Relaxed structures from a DFT study of the gas-phase reaction RuO4 + Si(NH2)(OSiH3)3 → RuO3(OSi(OSiH3)3)(NH2); second reactant: a molecular model of an amino group on oxide, surface modeled: silicon oxynitride

They can include metastable forms and fragments. Learned potentials proposed many of the starting structures.

A free molecule (11 H, 1 N, 7 O, 1 Ru and 4 Si atoms, singlet), relaxed in ωB97X-D3(BJ):
24
pbc="F F F"
Ru -2.204 -0.16 0.915
N -3.224 -0.74 -0.588
H -4.166 -0.39 -0.684
H -2.678 -0.889 -1.425
O -3.723 0.306 1.438
O -1.301 1.228 1.088
O -1.745 -1.345 1.963
O -0.887 -0.761 -0.428
Si 0.662 -0.256 -0.457
O 1.321 -0.29 1.026
Si 1.496 0.655 2.357
H 1.51 2.089 1.978
H 2.78 0.295 3.006
H 0.381 0.397 3.303
O 0.767 1.24 -1.072
Si -0.204 2.462 -1.568
H -0.22 3.546 -0.557
H -1.591 1.966 -1.783
H 0.321 2.989 -2.851
O 1.492 -1.275 -1.401
Si 2.562 -2.491 -1.119
H 2.824 -3.168 -2.412
H 3.831 -1.944 -0.578
H 1.996 -3.466 -0.151

The reactants' complex (11 H, 1 N, 7 O, 1 Ru and 4 Si atoms, singlet), relaxed in ωB97X-D3(BJ):
24
pbc="F F F"
Ru 2.748 -2.105 -0.693
O 4.317 -2.148 -1.222
O 2.561 -0.72 0.201
O 1.771 -2.095 -2.031
O 2.494 -3.457 0.23
N -0.2 -2.101 0.231
H -0.54 -2.669 -0.533
H -0.195 -2.63 1.092
Si -0.681 -0.466 0.31
O -0.078 0.117 1.698
Si -0.157 1.546 2.506
H -0.82 2.569 1.653
H -0.942 1.363 3.752
H 1.216 1.99 2.841
O -0.108 0.332 -0.987
Si 0.981 1.491 -1.389
H 2.086 0.895 -2.178
H 0.29 2.512 -2.214
H 1.523 2.13 -0.164
O -2.297 -0.246 0.283
Si -3.266 0.709 -0.643
H -2.751 2.103 -0.665
H -3.328 0.19 -2.033
H -4.623 0.691 -0.045
